Relaxed structures from a DFT study of Si on As's site at the As core of the Frank partial of vacancy type in GaAs (F-43m)

They can include metastable forms and reference structures, such as a clean host or a free molecule. Learned potentials proposed many of the starting structures, and made any amorphous part.

The host after the guest has left (308 As and 308 Ga atoms), relaxed in r2SCAN:
616
Lattice="21.3215 -21.2769 -1.8854 20.0624 21.2769 1.9412 0 0 16.0337" pbc="T T T"
Ga 26.309 -11.049 0.027
As 26.303 -8.588 0.035
Ga 28.546 -7.608 0.014
As 33.07 -7.42 0.043
Ga 7.858 -6.663 0.043
As 28.513 -5.199 0.027
Ga 24.013 -4.546 0.041
As 7.898 -4.197 0.033
Ga 30.555 -3.872 0.038
Ga 10.264 -3.668 -0.041
Ga 3.35 -2.965 0.03
As 24.1 -2.111 0.038
Ga 29.54 -1.692 0.037
Ga 26.363 -1.224 0.022
As 3.493 -0.48 0.042
As 37.712 -0.346 0.05
As 19.113 -18.339 0.091
Ga 21.503 -17.578 0.093
As 21.596 -15.116 0.073
Ga 23.958 -14.342 0.059
Ga 16.952 -14.102 0.077
As 23.985 -11.877 0.05
As 17.008 -11.636 0.069
Ga 19.355 -10.95 0.064
Ga 12.432 -10.413 0.077
As 19.385 -8.499 0.06
As 12.447 -7.959 0.087
Ga 21.708 -7.757 0.052
Ga 14.815 -7.4 0.057
Ga 35.277 -6.241 0.057
As 21.711 -5.31 0.051
As 14.847 -4.966 0.056
Ga 17.193 -4.335 0.062
As 35.281 -3.718 0.054
Ga 37.641 -2.841 0.057
As 17.245 -1.914 0.081
Ga 19.561 -1.172 0.064
Ga 12.63 -0.726 0.075
As 12.659 1.613 0.889
Ga 9.527 7.612 1.743
As 7.414 6.171 1.927
As 14.091 7.7 1.907
As 9.541 10.07 1.887
Ga 11.689 11.372 1.921
Ga 27.494 -14.307 2.021
As 27.493 -11.799 2.04
Ga 29.695 -10.607 2.024
As 29.767 -8.142 2.042
Ga 25.161 -7.772 2.041
As 25.155 -5.319 2.043
Ga 27.411 -4.382 2.03
As 31.887 -4.251 2.047
As 4.491 -3.854 2.034
Ga 6.876 -3.207 2.047
As 27.724 -1.951 2.033
Ga 22.994 -1.25 2.046
As 7.141 -0.708 2.049
As 34.067 -0.295 2.042
Ga 4.803 0.307 2.024
Ga 31.873 0.998 2.03
As 22.982 1.178 2.042
Ga 25.291 1.953 2.031
As 4.988 2.809 2.008
As 32.157 3.479 2.022
Ga 7.404 3.587 2.022
Ga 34.543 4.033 2.024
As 25.293 4.36 2.021
As 18.505 4.533 2.029
Ga 27.641 4.923 2.019
Ga 20.803 5.305 2.019
As 34.656 6.519 2.013
As 27.724 7.356 2.005
As 20.841 7.742 1.994
Ga 30.103 7.857 2.008
Ga 23.156 8.475 1.997
Ga 16.335 8.596 1.973
As 30.125 10.313 1.999
As 23.184 10.917 1.983
As 16.314 11.041 1.952
Ga 25.523 11.592 1.989
Ga 18.615 11.872 1.967
As 25.556 14.037 1.978
As 18.639 14.328 1.956
Ga 20.976 15.103 1.967
As 21.043 17.563 1.959
As 22.69 -18.407 2.101
Ga 17.944 -17.488 2.094
As 25.14 -15.15 2.065
As 18.071 -15.009 2.081
Ga 20.435 -14.278 2.078
As 20.489 -11.814 2.068
As 13.551 -11.34 2.07
Ga 22.828 -11.049 2.056
Ga 15.904 -10.721 2.073
As 22.849 -8.589 2.054
As 15.927 -8.269 2.072
As 8.957 -7.58 2.055
Ga 18.275 -7.626 2.066
Ga 11.307 -6.981 2.062
Ga 31.894 -6.759 2.05
As 18.296 -5.187 2.068
As 11.318 -4.497 2.066
Ga 20.611 -4.456 2.057
Ga 13.725 -4.134 2.061
Ga 34.056 -2.92 2.051
As 20.686 -2.018 2.058
As 13.701 -1.73 2.069
Ga 16.081 -1.077 2.064
Ga 38.953 0.459 2.052
As 16.241 1.319 2.076
Ga 18.515 2.106 2.051
Ga 13.933 5.304 2.108
As 11.518 4.748 2.436
As 12.703 1.543 3.386
As 10.825 6.915 3.659
Ga 12.894 8.287 3.899
As 12.893 10.726 3.926
As 15.15 14.261 3.946
As 17.503 17.604 3.95
As 19.969 20.878 3.949
Ga 26.293 -11.051 4.046
As 26.292 -8.587 4.049
As 12.45 -7.945 4.043
Ga 28.518 -7.576 4.037
As 33.078 -7.454 4.047
As 28.498 -5.178 4.044
Ga 30.551 -3.868 4.048
Ga 3.348 -2.965 4.03
Ga 29.536 -1.689 4.022
Ga 19.554 -1.163 4.048
Ga 26.363 -1.228 4.046
As 3.495 -0.481 4.003
Ga 1.16 0.397 3.997
As 30.533 0.505 4.039
Ga 35.36 0.522 4.038
As 26.392 1.152 4.045
Ga 21.85 2.02 4.044
Ga 15.034 2.147 4.002
As 35.622 3.052 4.032
Ga 3.762 3.65 3.992
As 28.732 4.117 4.043
As 21.898 4.454 4.03
Ga 31.121 4.478 4.038
Ga 24.209 5.191 4.04
Ga 17.411 5.36 4.039
As 31.213 6.935 4.018
Ga 33.578 7.477 4.02
As 24.269 7.619 4.002
As 17.442 7.791 3.99
Ga 26.61 8.269 3.988
Ga 19.737 8.588 4.001
As 26.641 10.702 3.987
As 19.749 11.036 3.978
Ga 29.016 11.238 4
Ga 15.132 11.782 3.953
Ga 22.074 11.792 3.985
As 22.115 14.247 3.974
Ga 24.466 14.953 3.984
Ga 17.467 15.135 3.958
Ga 19.871 18.401 3.958
As 19.114 -18.34 4.102
Ga 21.503 -17.582 4.106
As 21.595 -15.119 4.085
Ga 23.955 -14.346 4.075
Ga 16.953 -14.107 4.084
As 23.974 -11.88 4.065
As 17.009 -11.642 4.075
Ga 19.357 -10.952 4.073
Ga 12.439 -10.399 4.059
As 19.386 -8.5 4.069
Ga 21.711 -7.759 4.061
Ga 14.814 -7.375 4.08
Ga 7.858 -6.654 4.063
Ga 35.277 -6.254 4.06
As 21.713 -5.312 4.06
As 14.837 -4.935 4.089
Ga 24.016 -4.549 4.05
Ga 17.187 -4.324 4.069
As 7.898 -4.184 4.07
As 35.281 -3.726 4.051
Ga 37.638 -2.845 4.064
As 24.099 -2.114 4.053
As 17.238 -1.901 4.056
Ga 12.684 -0.781 4.106
As 37.71 -0.348 4.054
Ga 8.24 0.105 4.146
As 19.547 1.268 4.082
As 8.55 2.609 4.056
As 15.138 4.538 4.06
Ga 10.263 -3.654 4.171
Ga 10.998 3.205 4.238
As 10.341 -1.231 4.806
Ga 28.608 1.828 4.8
Ga 9.568 7.331 5.791
As 9.605 9.887 5.841
As 7.358 6.144 5.909
As 13.99 7.54 5.939
Ga 11.69 11.324 5.928
As 27.502 -11.81 6.044
Ga 29.727 -10.666 5.971
As 29.78 -8.184 6.011
Ga 31.894 -6.772 6.043
As 31.889 -4.257 6.049
As 4.466 -3.856 6.042
As 27.738 -1.945 6.049
As 34.127 -0.328 6.05
Ga 4.663 0.335 6.03
Ga 31.933 0.876 6.04
As 22.933 1.169 6.046
Ga 25.214 1.914 6.038
As 4.952 2.816 6.003
As 32.155 3.415 6.03
Ga 7.37 3.6 6.026
Ga 34.53 4.024 6.035
As 25.329 4.342 6.028
Ga 27.663 5.059 6.025
Ga 20.796 5.294 6.039
As 34.656 6.51 6.027
As 27.71 7.455 6.012
As 20.857 7.735 6
Ga 30.107 7.877 6.015
Ga 16.248 8.524 5.982
Ga 23.169 8.478 6.005
As 30.134 10.329 6.007
As 23.188 10.919 5.991
As 16.283 10.987 5.963
Ga 25.532 11.577 5.998
Ga 18.591 11.846 5.977
As 25.561 14.029 5.991
As 18.626 14.309 5.965
Ga 20.967 15.094 5.974
As 21.039 17.557 5.964
As 22.695 -18.406 6.117
Ga 17.943 -17.486 6.103
As 25.149 -15.151 6.082
As 18.072 -15.008 6.091
Ga 20.436 -14.277 6.09
Ga 27.508 -14.318 6.06
As 20.489 -11.813 6.079
As 13.542 -11.319 6.077
Ga 22.827 -11.048 6.072
Ga 15.903 -10.732 6.077
As 22.848 -8.588 6.067
As 15.928 -8.286 6.073
Ga 25.159 -7.771 6.057
As 8.975 -7.585 6.062
Ga 18.271 -7.626 6.073
Ga 11.359 -7.099 6.074
As 25.154 -5.317 6.056
As 18.288 -5.188 6.072
As 11.408 -4.67 6.078
Ga 20.603 -4.458 6.063
Ga 27.409 -4.374 6.051
Ga 13.738 -4.004 6.088
Ga 6.832 -3.175 6.065
Ga 34.071 -2.941 6.056
As 20.652 -2.022 6.063
As 13.845 -1.553 6.117
Ga 22.966 -1.259 6.053
Ga 16.195 -1.022 6.074
As 6.921 -0.644 6.083
Ga 38.96 0.456 6.06
As 16.036 1.381 6.113
Ga 18.374 2.119 6.069
As 18.492 4.543 6.062
Ga 13.893 5.094 6.071
As 12.108 3.439 6.371
As 10.377 -1.192 7.334
Ga 28.607 1.829 7.273
As 10.714 6.862 7.848
Ga 12.834 8.212 7.941
As 12.876 10.675 7.939
Ga 28.547 -7.614 8.033
As 28.514 -5.204 8.041
As 7.914 -4.18 8.046
Ga 10.275 -3.623 7.979
Ga 3.351 -2.959 8.047
Ga 26.358 -1.222 8.04
Ga 8.33 0.206 7.961
Ga 1.16 0.399 8.036
As 30.531 0.505 8.038
As 26.39 1.158 8.033
As 19.554 1.265 8.045
As 8.588 2.814 8.043
As 35.623 3.049 8.039
Ga 3.772 3.65 8.01
As 28.731 4.123 8.012
As 21.904 4.452 8.042
Ga 31.122 4.479 8.018
Ga 24.212 5.19 8.017
As 31.213 6.936 8.018
Ga 33.574 7.492 8.024
As 24.269 7.619 8.014
As 17.445 7.786 7.983
Ga 26.61 8.267 8.034
Ga 19.739 8.586 7.992
As 26.64 10.7 8.013
As 19.749 11.033 7.982
Ga 29.012 11.237 8.011
Ga 15.111 11.764 7.959
Ga 22.073 11.79 7.991
As 22.11 14.245 7.981
As 15.143 14.251 7.954
Ga 24.459 14.952 7.988
Ga 17.463 15.131 7.965
As 17.504 17.603 7.957
Ga 19.876 18.403 7.966
As 19.993 20.881 7.958
As 19.115 -18.338 8.11
Ga 21.505 -17.577 8.116
As 21.601 -15.115 8.096
Ga 23.966 -14.343 8.091
Ga 16.953 -14.101 8.094
As 23.986 -11.879 8.074
As 17.008 -11.636 8.086
Ga 26.311 -11.053 8.061
Ga 19.355 -10.949 8.082
Ga 12.433 -10.409 8.092
As 26.303 -8.591 8.056
As 19.384 -8.497 8.077
As 12.448 -7.954 8.102
Ga 21.707 -7.756 8.07
Ga 14.815 -7.39 8.069
As 33.072 -7.442 8.052
Ga 7.865 -6.65 8.059
Ga 35.275 -6.252 8.07
As 21.708 -5.309 8.067
As 14.844 -4.955 8.065
Ga 24.01 -4.546 8.058
Ga 17.188 -4.32 8.077
Ga 30.553 -3.872 8.052
As 35.281 -3.725 8.068
Ga 37.639 -2.845 8.073
As 24.095 -2.11 8.054
As 17.233 -1.898 8.098
Ga 29.537 -1.692 8.051
Ga 19.55 -1.166 8.08
Ga 12.696 -0.593 8.096
As 3.495 -0.475 8.059
As 37.711 -0.349 8.066
Ga 35.361 0.52 8.061
Ga 21.854 2.019 8.051
As 15.102 4.53 8.115
Ga 17.378 5.357 8.078
Ga 14.941 2.128 8.222
Ga 10.733 4.354 8.169
As 12.593 1.731 8.89
Ga 9.498 7.564 9.822
As 14.091 7.662 9.945
As 9.544 10.028 9.905
Ga 11.691 11.344 9.935
Ga 27.411 -4.382 10.043
As 4.502 -3.842 10.048
Ga 6.889 -3.179 10.046
As 27.722 -1.95 10.046
As 7.168 -0.669 10.032
Ga 4.812 0.313 10.037
Ga 31.873 0.997 10.046
Ga 25.288 1.954 10.048
As 4.976 2.812 10.028
As 32.157 3.479 10.038
Ga 7.383 3.598 10.036
Ga 34.544 4.033 10.04
As 25.292 4.36 10.039
Ga 27.64 4.924 10.036
Ga 20.804 5.306 10.047
As 7.381 6.174 9.965
As 34.657 6.518 10.029
As 27.725 7.356 10.022
As 20.844 7.744 10.008
Ga 30.104 7.857 10.024
Ga 23.159 8.478 10.013
Ga 16.334 8.591 9.98
As 30.127 10.313 10.015
As 23.188 10.921 9.999
As 16.307 11.033 9.969
Ga 25.528 11.599 10.005
Ga 18.612 11.869 9.982
As 25.563 14.046 9.994
As 18.637 14.325 9.973
Ga 20.976 15.104 9.983
As 21.043 17.564 9.976
As 22.698 -18.405 10.124
Ga 17.943 -17.487 10.112
As 25.157 -15.152 10.099
As 18.071 -15.009 10.098
Ga 20.435 -14.277 10.097
Ga 27.518 -14.312 10.09
As 20.489 -11.813 10.086
As 27.505 -11.803 10.072
As 13.552 -11.34 10.085
Ga 22.828 -11.048 10.078
Ga 15.904 -10.718 10.088
Ga 29.719 -10.626 10.061
As 22.849 -8.588 10.071
As 15.925 -8.266 10.085
As 29.774 -8.156 10.052
Ga 25.161 -7.771 10.06
As 8.96 -7.579 10.068
Ga 18.272 -7.621 10.081
Ga 11.308 -6.974 10.076
Ga 31.894 -6.764 10.057
As 25.154 -5.318 10.059
As 18.292 -5.182 10.081
As 11.322 -4.49 10.078
Ga 20.608 -4.452 10.074
As 31.889 -4.254 10.055
Ga 13.73 -4.122 10.074
Ga 34.056 -2.921 10.064
As 20.679 -2.014 10.074
As 13.7 -1.727 10.075
Ga 22.988 -1.248 10.063
Ga 16.073 -1.065 10.094
As 34.067 -0.296 10.057
Ga 38.953 0.46 10.068
As 22.979 1.179 10.058
As 16.248 1.329 10.1
Ga 18.515 2.104 10.073
As 18.509 4.533 10.071
Ga 13.965 5.267 10.135
As 11.564 4.717 10.56
As 12.763 1.473 11.416
As 10.858 6.88 11.705
Ga 12.907 8.29 11.936
As 12.894 10.728 11.946
Ga 28.523 -7.576 12.045
Ga 3.352 -2.964 12.044
Ga 29.538 -1.691 12.035
As 3.498 -0.48 12.015
Ga 1.164 0.4 12.012
Ga 15.042 2.14 12.035
As 8.576 2.573 12.045
As 35.621 3.053 12.049
Ga 3.776 3.647 12.026
As 31.213 6.935 12.034
Ga 33.578 7.478 12.035
As 24.269 7.62 12.018
As 17.438 7.791 12.005
Ga 26.609 8.27 12.004
Ga 19.735 8.587 12.012
As 26.642 10.703 12.003
As 19.75 11.037 11.992
Ga 29.017 11.239 12.015
Ga 15.131 11.784 11.971
Ga 22.075 11.795 11.999
As 15.15 14.262 11.961
As 22.12 14.251 11.989
Ga 24.472 14.962 11.999
Ga 17.468 15.136 11.974
As 17.503 17.605 11.966
Ga 19.871 18.403 11.975
As 19.969 20.879 11.966
As 19.115 -18.339 12.119
Ga 21.505 -17.582 12.125
As 21.596 -15.119 12.104
Ga 23.957 -14.347 12.096
Ga 16.95 -14.106 12.099
As 23.978 -11.88 12.083
As 17.007 -11.64 12.09
Ga 26.298 -11.05 12.07
Ga 19.355 -10.95 12.089
Ga 12.439 -10.401 12.074
As 26.295 -8.586 12.066
As 19.385 -8.499 12.084
As 12.45 -7.948 12.056
Ga 21.71 -7.757 12.077
Ga 14.814 -7.379 12.096
As 33.077 -7.436 12.057
Ga 7.856 -6.657 12.072
Ga 35.279 -6.244 12.074
As 21.713 -5.31 12.075
As 28.5 -5.178 12.054
As 14.838 -4.941 12.101
Ga 24.016 -4.547 12.065
Ga 17.187 -4.325 12.088
As 7.896 -4.188 12.071
Ga 30.554 -3.87 12.058
As 35.282 -3.719 12.066
Ga 37.64 -2.84 12.08
As 24.1 -2.112 12.067
As 17.236 -1.904 12.077
Ga 19.552 -1.165 12.07
Ga 26.364 -1.229 12.062
Ga 12.692 -0.817 12.138
As 37.711 -0.345 12.071
As 30.534 0.504 12.055
Ga 35.361 0.523 12.054
As 26.392 1.152 12.061
As 19.552 1.266 12.102
Ga 21.854 2.02 12.064
As 28.733 4.117 12.059
As 15.102 4.533 12.133
As 21.902 4.453 12.054
Ga 31.122 4.478 12.054
Ga 24.211 5.191 12.059
Ga 17.383 5.358 12.073
Ga 10.262 -3.666 12.183
Ga 8.23 0.091 12.159
Ga 11.062 3.01 12.294
As 10.337 -1.249 12.823
Ga 28.609 1.827 12.816
Ga 9.691 7.285 13.916
As 9.636 9.879 13.872
Ga 11.683 11.347 13.944
Ga 29.74 -10.649 13.973
As 29.778 -8.169 14.026
Ga 4.658 0.329 14.046
As 4.994 2.806 14.025
As 32.154 3.415 14.047
Ga 7.445 3.572 14.028
As 25.334 4.341 14.045
Ga 27.666 5.059 14.041
As 7.432 6.12 13.955
As 34.654 6.511 14.043
As 27.709 7.455 14.029
As 14.022 7.61 13.982
As 20.852 7.736 14.016
Ga 30.106 7.877 14.032
Ga 23.165 8.477 14.02
Ga 16.268 8.557 13.997
As 30.134 10.329 14.023
As 23.186 10.918 14.007
As 16.296 11.014 13.982
Ga 25.53 11.575 14.013
Ga 18.601 11.858 13.991
As 25.559 14.027 14.006
As 18.633 14.319 13.981
Ga 20.972 15.099 13.989
As 21.043 17.561 13.979
As 22.706 -18.406 14.132
Ga 17.941 -17.486 14.119
As 25.16 -15.154 14.094
As 18.068 -15.007 14.107
Ga 20.431 -14.276 14.103
Ga 27.528 -14.332 14.067
As 20.487 -11.812 14.094
As 27.517 -11.815 14.057
As 13.54 -11.319 14.093
Ga 22.825 -11.046 14.085
Ga 15.902 -10.733 14.095
As 22.848 -8.586 14.081
As 15.927 -8.288 14.09
Ga 25.16 -7.766 14.07
As 8.97 -7.589 14.077
Ga 18.271 -7.63 14.089
Ga 11.356 -7.115 14.088
Ga 31.894 -6.764 14.058
As 25.155 -5.314 14.071
As 18.291 -5.194 14.088
As 11.406 -4.689 14.089
Ga 20.606 -4.461 14.08
Ga 27.412 -4.375 14.064
As 31.888 -4.25 14.065
Ga 13.741 -4.036 14.109
As 4.455 -3.871 14.057
Ga 6.82 -3.211 14.07
Ga 34.071 -2.938 14.073
As 20.657 -2.026 14.08
As 27.743 -1.946 14.062
As 13.848 -1.589 14.143
Ga 22.971 -1.26 14.07
Ga 16.197 -1.04 14.103
As 6.894 -0.695 14.074
As 34.128 -0.327 14.066
Ga 38.962 0.458 14.077
Ga 31.933 0.876 14.056
As 22.937 1.167 14.065
As 16.051 1.365 14.131
Ga 25.217 1.913 14.055
Ga 18.387 2.117 14.091
Ga 34.529 4.024 14.052
As 18.486 4.542 14.083
Ga 13.815 5.173 14.109
Ga 20.793 5.295 14.057
As 11.472 4.428 14.204
As 10.325 -1.243 15.348
Ga 28.609 1.829 15.289
Ga 8.238 0.101 15.989
Ga 3.79 3.646 16.019
As 28.732 4.123 16.029
Ga 31.123 4.479 16.035
Ga 24.216 5.189 16.031
As 10.908 6.894 15.951
As 31.212 6.937 16.035
Ga 33.574 7.492 16.04
As 24.266 7.618 16.03
As 17.44 7.791 16.003
Ga 26.607 8.265 16.05
Ga 12.826 8.362 15.953
Ga 19.736 8.582 16.011
As 26.636 10.697 16.029
As 12.909 10.785 15.957
As 19.746 11.03 15.999
Ga 29.009 11.234 16.026
Ga 15.14 11.817 15.978
Ga 22.069 11.785 16.008
As 22.105 14.239 15.998
As 15.157 14.289 15.972
Ga 24.452 14.94 16.004
Ga 17.475 15.151 15.982
As 17.511 17.618 15.974
Ga 19.882 18.41 15.982
As 19.997 20.886 15.973
Ga 1.161 0.4 16.053
As 30.532 0.505 16.055
Ga 35.361 0.521 16.079
As 26.394 1.156 16.05
As 19.56 1.259 16.065
Ga 21.86 2.017 16.07
As 8.553 2.611 16.081
As 35.621 3.05 16.056
As 21.909 4.45 16.055
As 15.044 4.552 16.114
Ga 17.347 5.361 16.079
Ga 14.999 2.164 16.219
Ga 10.955 3.386 16.315
